Relaxed crystal structures

Ni2TiS4 (C2/m), relaxed in r2SCAN:
{"group": "I2/m", "cell": {"a": 6.031, "b": 3.443, "c": 10.87, "beta": 90.52}, "sites": [["Ti", "2a", 0, 0, 0], ["Ni", "4i", -0.018, 0, 0.2648], ["S", "4i", 0.3337, 0, 0.3672], ["S", "4i", 0.3201, 0, 0.8725]]}

Ni2ScS4 (C2/m), relaxed in r2SCAN:
{"group": "I2/m", "cell": {"a": 5.982, "b": 3.499, "c": 11.515, "beta": 91.72}, "sites": [["Sc", "2a", 0, 0, 0], ["Ni", "4i", -0.0164, 0, 0.2604], ["S", "4i", 0.3363, 0, 0.3596], ["S", "4i", 0.3307, 0, 0.8631]]}

Ni2TiS4 (P2/m), relaxed in r2SCAN:
{"group": "P2/m", "cell": {"a": 5.898, "b": 3.438, "c": 5.565, "beta": 89.78}, "sites": [["Ni", "1a", 0, 0, 0], ["Ni", "1c", 0, 0, 0.5], ["Ti", "1e", 0.5, 0.5, 0], ["S", "2m", 0.3293, 0, 0.2443], ["S", "2n", 0.8381, 0.5, 0.2544]]}

Ni2TiS4 (Cm), relaxed in r2SCAN:
{"group": "Im", "cell": {"a": 5.931, "b": 3.427, "c": 11.066, "beta": 91.62}, "sites": [["Ni", "2a", 0, 0, 0], ["Ti", "2a", -0.0315, 0, 0.2598], ["Ni", "2a", 0.0369, 0, 0.7404], ["S", "2a", 0.3601, 0, 0.3657], ["S", "2a", 0.6691, 0, 0.6369], ["S", "2a", 0.3401, 0, 0.8884], ["S", "2a", 0.6785, 0, 0.1171]]}

Ni2ZrS4 (Cm), relaxed in r2SCAN:
{"group": "Im", "cell": {"a": 6.076, "b": 3.563, "c": 11.306, "beta": 91.14}, "sites": [["Ni", "2a", 0, 0, 0], ["Zr", "2a", -0.0163, 0, 0.2638], ["Ni", "2a", 0.0423, 0, 0.7384], ["S", "2a", 0.3749, 0, 0.3688], ["S", "2a", 0.6771, 0, 0.6328], ["S", "2a", 0.3325, 0, 0.893], ["S", "2a", 0.6782, 0, 0.1171]]}

Ni2TiS4 (Imma), relaxed in r2SCAN:
{"group": "Imma", "cell": {"a": 6.83, "b": 7.09, "c": 9.685}, "sites": [["Ni", "4e", 0, 0.25, 0.1275], ["Ni", "4b", 0, 0, 0.5], ["Ti", "4d", 0.25, 0.25, 0.75], ["S", "8h", 0, -0.0088, 0.2542], ["S", "8i", 0.266, 0.25, -0.0005]]}
